Relaxed structures: Pm-3m Sc3InN(100) on Pm-3m TiRu(100)

1 cell of Sc3InN(100) on 2 of TiRu(100), with [001] along [011]; the film is strained by −2.7% and −2.7% in the plane and +2.1% along its normal. The learned potential PET-MAD placed the film on the substrate, for up to three pairs of terminations. DFT then relaxed up to 6 Å on each side of the interface, with the rest of the substrate held and the rest of the film rigid, and the same atoms of each slab alone.

The interface (3 In, 3 N, 8 Ru, 9 Sc and 8 Ti atoms), relaxed in r2SCAN+rVV10:
31
Lattice="3.0636 3.0636 0 -3.0636 3.0636 0 0 0 38.4" pbc="T T F"
Ti 0.002 0.002 7.292
Ti 0.002 3.066 7.292
Ru -1.531 4.591 8.705
Ru 1.532 4.591 8.705
Ti -3.063 3.064 10.293
Ti 0.001 3.063 10.293
Ru -1.531 1.531 11.801
Ru -1.531 4.594 11.801
Ti -3.063 3.063 13.344
Ti 0 3.063 13.344
Ru 1.531 1.532 14.843
Ru 1.531 4.595 14.836
Ti -0.001 3.064 16.442
Ti 3.063 3.064 16.442
Ru 1.53 1.532 17.837
Ru 1.53 4.596 17.85
Sc -0.002 3.064 19.67
Sc 3.061 3.064 19.669
N 1.53 1.533 19.995
Sc 1.529 1.533 22.073
In 1.529 4.597 22.157
N 1.529 1.532 24.365
Sc -0.002 3.065 24.365
Sc 3.06 3.065 24.365
Sc 1.532 1.534 26.623
In 1.53 4.596 26.594
N 1.53 1.53 28.865
Sc 0.002 3.065 28.892
Sc 3.061 3.063 28.89
In 1.529 4.598 31.037
Sc 1.529 1.534 31.108

The strained slab of Pm-3m Sc3InN(100) alone (3 In, 3 N and 9 Sc atoms), relaxed in r2SCAN+rVV10:
15
Lattice="3.0636 3.0636 0 -3.0636 3.0636 0 0 0 25.6" pbc="T T F"
Sc -0.012 3.067 7.148
Sc 3.052 3.067 7.148
N 1.521 1.535 7.285
Sc 1.521 1.536 9.486
In 1.521 4.599 9.463
N 1.521 1.536 11.738
Sc -0.009 3.069 11.739
Sc 3.052 3.068 11.738
Sc 1.524 1.538 13.996
In 1.523 4.599 13.967
N 1.523 1.534 16.238
Sc -0.006 3.068 16.265
Sc 3.054 3.066 16.264
In 1.521 4.601 18.41
Sc 1.521 1.537 18.482

The interface (3 In, 3 N, 8 Ru, 9 Sc and 8 Ti atoms), relaxed in r2SCAN+rVV10:
31
Lattice="3.0636 3.0636 0 -3.0636 3.0636 0 0 0 38.4" pbc="T T F"
Ti 0.002 0.002 7.375
Ti 0.002 3.066 7.375
Ru -1.531 4.591 8.788
Ru 1.532 4.591 8.788
Ti -3.063 3.064 10.376
Ti 0.001 3.063 10.376
Ru -1.531 1.531 11.884
Ru -1.531 4.594 11.884
Ti -3.062 3.063 13.408
Ti 0.002 3.063 13.437
Ru -1.529 1.532 14.919
Ru -1.529 4.596 14.919
Ti -3.06 3.064 16.482
Ti 0.004 3.064 16.545
Ru -1.526 1.533 17.92
Ru -1.526 4.596 17.92
Sc -3.057 3.065 19.622
In 0.006 3.065 19.738
Sc -1.525 1.533 21.942
N -3.057 3.065 21.945
Sc -1.525 4.597 21.942
Sc -3.056 3.065 24.202
In 0.008 3.065 24.204
Sc -1.523 1.534 26.455
N -3.056 3.065 26.454
Sc -1.525 4.597 26.454
Sc -3.054 3.066 28.717
In 0.01 3.066 28.736
N -3.058 3.061 30.919
Sc -1.528 1.528 31.071
Sc -1.526 4.592 31.071

The strained slab of Pm-3m Sc3InN(100) alone (3 In, 3 N and 9 Sc atoms), relaxed in r2SCAN+rVV10:
15
Lattice="3.0636 3.0636 0 -3.0636 3.0636 0 0 0 25.6" pbc="T T F"
Sc -3.047 3.066 7.073
In 0.017 3.066 7.205
Sc -1.515 1.534 9.329
Sc -1.515 4.598 9.329
N -3.047 3.066 9.362
Sc -3.047 3.066 11.605
In 0.017 3.066 11.623
Sc -1.514 1.535 13.863
N -3.047 3.066 13.863
Sc -1.516 4.599 13.863
Sc -3.045 3.067 16.125
In 0.019 3.067 16.145
N -3.049 3.062 18.327
Sc -1.519 1.53 18.48
Sc -1.517 4.593 18.48

The interface (3 In, 3 N, 8 Ru, 9 Sc and 8 Ti atoms), relaxed in r2SCAN+rVV10:
31
Lattice="3.0636 3.0636 0 -3.0636 3.0636 0 0 0 38.4" pbc="T T F"
Ru -1.532 4.595 7.278
Ru 1.532 4.595 7.278
Ti -0.001 3.061 8.509
Ti -0.002 6.125 8.509
Ru 1.532 1.531 10.157
Ru 1.532 4.595 10.157
Ti -0.002 3.063 11.618
Ti 3.062 3.063 11.618
Ru 1.531 1.531 13.201
Ru 1.531 4.595 13.201
Ti -0.001 3.063 14.694
Ti 3.063 3.063 14.688
Ru 1.53 1.532 16.261
Ru 1.53 4.595 16.261
Ti 3.061 3.063 17.609
Ti -0.002 3.064 17.838
Sc 1.53 1.532 19.84
Sc 1.53 4.596 19.84
N -0.002 3.064 19.932
Sc -0.002 3.064 22.136
In 3.062 3.064 22.158
Sc 1.531 1.533 24.4
N -0.002 3.064 24.399
Sc 1.529 4.596 24.399
In 3.063 3.064 26.628
Sc 0.001 3.065 26.657
N -0.001 3.061 28.899
Sc -1.529 4.596 28.926
Sc 1.53 4.594 28.925
Sc -0.002 3.065 31.143
In 3.061 3.065 31.071
